Relaxed structures from a DFT study of CH3NH adsorbed on Al-terminated θ-CuAl2(001)

They can include metastable forms and reference structures, such as a clean host or a free molecule. Learned potentials proposed many of the starting structures, and made any amorphous part.

A slab (Al64CCu24H4N), relaxed in rev-vdW-DF2 with the first 48 atoms held:
94
Lattice="12.0884 0 0 0 12.0884 0 0 0 25" pbc="T T F"
Al 3.979 0.957 6
Al 10.023 0.957 6
Al 0.957 2.065 6
Al 7.001 2.065 6
Al 5.088 3.979 6
Al 11.132 3.979 6
Al 2.065 5.088 6
Al 8.11 5.088 6
Al 3.979 7.001 6
Al 10.023 7.001 6
Al 0.957 8.11 6
Al 7.001 8.11 6
Al 5.088 10.023 6
Al 11.132 10.023 6
Al 2.065 11.132 6
Al 8.11 11.132 6
Cu 0 0 7.218
Cu 6.044 0 7.218
Cu 3.022 3.022 7.218
Cu 9.066 3.022 7.218
Cu 0 6.044 7.218
Cu 6.044 6.044 7.218
Cu 3.022 9.066 7.218
Cu 9.066 9.066 7.218
Al 2.065 0.957 8.435
Al 8.11 0.957 8.435
Al 5.088 2.065 8.435
Al 11.132 2.065 8.435
Al 0.957 3.979 8.435
Al 7.001 3.979 8.435
Al 3.979 5.088 8.435
Al 10.023 5.088 8.435
Al 2.065 7.001 8.435
Al 8.11 7.001 8.435
Al 5.088 8.11 8.435
Al 11.132 8.11 8.435
Al 0.957 10.023 8.435
Al 7.001 10.023 8.435
Al 3.979 11.132 8.435
Al 10.023 11.132 8.435
Cu 0 0 9.653
Cu 6.044 0 9.653
Cu 3.022 3.022 9.653
Cu 9.066 3.022 9.653
Cu 0 6.044 9.653
Cu 6.044 6.044 9.653
Cu 3.022 9.066 9.653
Cu 9.066 9.066 9.653
Al 10.01 0.943 10.8
Al 3.961 0.952 10.822
Al 0.933 2.057 10.805
Al 6.986 2.079 10.823
Al 5.105 3.959 10.764
Al 11.123 3.955 10.805
Al 8.113 5.107 10.822
Al 3.961 6.983 10.85
Al 10.018 6.983 10.822
Al 0.937 8.127 10.764
Al 7.01 8.134 10.804
Al 5.112 10.032 10.804
Al 11.145 10.008 10.823
Al 2.085 11.136 10.822
Al 8.121 11.143 10.806
Al 2.077 5.099 10.87
Cu 6.044 0.033 12.121
Cu 2.982 3.033 12.137
Cu 9.033 3.028 12.119
Cu 0.01 6.004 12.137
Cu 6.037 6.084 12.135
Cu 3.061 9.059 12.135
Cu 9.099 9.066 12.121
Cu 0.006 12.055 12.119
Al 0.748 3.771 13.016
Al 5.265 8.287 13.001
Al 2.088 0.909 13.104
Al 8.138 0.931 13.098
Al 5.088 2.119 13.107
Al 6.95 3.979 13.11
Al 4.061 5.025 13.08
Al 9.975 5.109 13.104
Al 8.152 6.991 13.109
Al 1.998 7.085 13.084
Al 11.184 8.11 13.107
Al 0.957 9.973 13.11
Al 3.969 11.173 13.109
Al 9.998 11.16 13.098
Al 10.999 1.933 13.19
Al 7.099 10.122 13.175
N 2.968 5.991 14.428
H 2.282 5.301 14.771
H 4.324 7.392 15.281
C 3.606 6.626 15.613
H 4.154 5.884 16.212
H 2.854 7.121 16.246

A slab (Al64CCu24H4N), relaxed in rev-vdW-DF2 with the first 48 atoms held:
94
Lattice="12.0884 0 0 0 12.0884 0 0 0 25" pbc="T T F"
Al 3.979 0.957 6
Al 10.023 0.957 6
Al 0.957 2.065 6
Al 7.001 2.065 6
Al 5.088 3.979 6
Al 11.132 3.979 6
Al 2.065 5.088 6
Al 8.11 5.088 6
Al 3.979 7.001 6
Al 10.023 7.001 6
Al 0.957 8.11 6
Al 7.001 8.11 6
Al 5.088 10.023 6
Al 11.132 10.023 6
Al 2.065 11.132 6
Al 8.11 11.132 6
Cu 0 0 7.218
Cu 6.044 0 7.218
Cu 3.022 3.022 7.218
Cu 9.066 3.022 7.218
Cu 0 6.044 7.218
Cu 6.044 6.044 7.218
Cu 3.022 9.066 7.218
Cu 9.066 9.066 7.218
Al 2.065 0.957 8.435
Al 8.11 0.957 8.435
Al 5.088 2.065 8.435
Al 11.132 2.065 8.435
Al 0.957 3.979 8.435
Al 7.001 3.979 8.435
Al 3.979 5.088 8.435
Al 10.023 5.088 8.435
Al 2.065 7.001 8.435
Al 8.11 7.001 8.435
Al 5.088 8.11 8.435
Al 11.132 8.11 8.435
Al 0.957 10.023 8.435
Al 7.001 10.023 8.435
Al 3.979 11.132 8.435
Al 10.023 11.132 8.435
Cu 0 0 9.653
Cu 6.044 0 9.653
Cu 3.022 3.022 9.653
Cu 9.066 3.022 9.653
Cu 0 6.044 9.653
Cu 6.044 6.044 9.653
Cu 3.022 9.066 9.653
Cu 9.066 9.066 9.653
Al 3.988 0.933 10.805
Al 10.006 0.937 10.764
Al 6.997 2.084 10.822
Al 5.092 3.961 10.822
Al 2.085 5.105 10.764
Al 8.101 5.112 10.805
Al 3.966 6.986 10.823
Al 9.998 7.01 10.804
Al 0.937 8.113 10.822
Al 6.989 8.121 10.806
Al 5.101 10.01 10.8
Al 11.149 10.018 10.822
Al 2.089 11.123 10.805
Al 8.125 11.145 10.823
Al 0.945 2.077 10.871
Al 11.15 3.961 10.85
Cu 0.04 0.01 12.137
Cu 6.078 0.006 12.119
Cu 3.011 2.982 12.137
Cu 9.074 3.061 12.135
Cu 6.012 6.044 12.121
Cu 12.049 6.037 12.135
Cu 3.017 9.033 12.119
Cu 9.066 9.099 12.121
Al 2.274 0.748 13.015
Al 9.846 5.265 13.002
Al 8.16 0.957 13.11
Al 11.048 1.999 13.083
Al 5.135 2.087 13.104
Al 6.959 3.968 13.109
Al 1.021 4.062 13.081
Al 3.926 5.088 13.106
Al 2.065 6.95 13.109
Al 5.113 8.138 13.098
Al 11.141 8.151 13.109
Al 0.935 9.975 13.104
Al 6.973 9.998 13.098
Al 10.023 11.184 13.107
Al 8.011 7.099 13.175
Al 4.112 10.999 13.191
N 0.055 2.967 14.428
H 0.745 2.28 14.769
H 10.753 4.332 15.284
C 11.509 3.602 15.614
H 11.002 2.852 16.239
H 0.165 4.138 16.222

A slab (Al64CCu24H4N), relaxed in rev-vdW-DF2 with the first 48 atoms held:
94
Lattice="12.0884 0 0 0 12.0884 0 0 0 25" pbc="T T F"
Al 3.979 0.957 6
Al 10.023 0.957 6
Al 0.957 2.065 6
Al 7.001 2.065 6
Al 5.088 3.979 6
Al 11.132 3.979 6
Al 2.065 5.088 6
Al 8.11 5.088 6
Al 3.979 7.001 6
Al 10.023 7.001 6
Al 0.957 8.11 6
Al 7.001 8.11 6
Al 5.088 10.023 6
Al 11.132 10.023 6
Al 2.065 11.132 6
Al 8.11 11.132 6
Cu 0 0 7.218
Cu 6.044 0 7.218
Cu 3.022 3.022 7.218
Cu 9.066 3.022 7.218
Cu 0 6.044 7.218
Cu 6.044 6.044 7.218
Cu 3.022 9.066 7.218
Cu 9.066 9.066 7.218
Al 2.065 0.957 8.435
Al 8.11 0.957 8.435
Al 5.088 2.065 8.435
Al 11.132 2.065 8.435
Al 0.957 3.979 8.435
Al 7.001 3.979 8.435
Al 3.979 5.088 8.435
Al 10.023 5.088 8.435
Al 2.065 7.001 8.435
Al 8.11 7.001 8.435
Al 5.088 8.11 8.435
Al 11.132 8.11 8.435
Al 0.957 10.023 8.435
Al 7.001 10.023 8.435
Al 3.979 11.132 8.435
Al 10.023 11.132 8.435
Cu 0 0 9.653
Cu 6.044 0 9.653
Cu 3.022 3.022 9.653
Cu 9.066 3.022 9.653
Cu 0 6.044 9.653
Cu 6.044 6.044 9.653
Cu 3.022 9.066 9.653
Cu 9.066 9.066 9.653
Al 3.955 0.947 10.789
Al 10.009 0.934 10.775
Al 0.933 2.077 10.813
Al 6.995 2.065 10.85
Al 5.097 3.979 10.818
Al 11.111 3.951 10.831
Al 2.068 5.099 10.828
Al 8.102 5.086 10.834
Al 9.998 6.988 10.819
Al 0.952 8.109 10.817
Al 7.003 8.131 10.801
Al 5.113 10.014 10.784
Al 11.147 10.003 10.794
Al 2.091 11.124 10.81
Al 3.981 7 10.853
Al 8.09 11.147 10.903
Cu 6.015 0.034 12.052
Cu 2.984 3.036 12.121
Cu 12.063 6.018 12.133
Cu 3.054 9.047 12.13
Cu 0.073 12.081 12.094
Cu 9.01 2.966 12.174
Cu 6.04 6.097 12.152
Cu 9.034 9.115 12.172
Al 10.097 11.219 13.012
Al 2.152 0.903 13.085
Al 5.064 2.104 13.085
Al 0.81 3.85 13.073
Al 6.925 3.962 13.121
Al 3.943 5.118 13.116
Al 9.955 5.096 13.108
Al 2.075 6.96 13.115
Al 8.143 7.001 13.121
Al 11.147 8.133 13.098
Al 5.306 8.342 13.067
Al 0.942 9.96 13.088
Al 4.006 11.123 13.111
Al 11.043 1.945 13.177
Al 8.071 0.861 13.298
Al 7.087 10.296 13.421
N 7.42 11.752 14.795
H 6.474 12.06 15.065
H 9.23 11.204 15.739
C 8.207 11.498 16.023
H 8.275 0.312 16.65
H 7.768 10.681 16.617
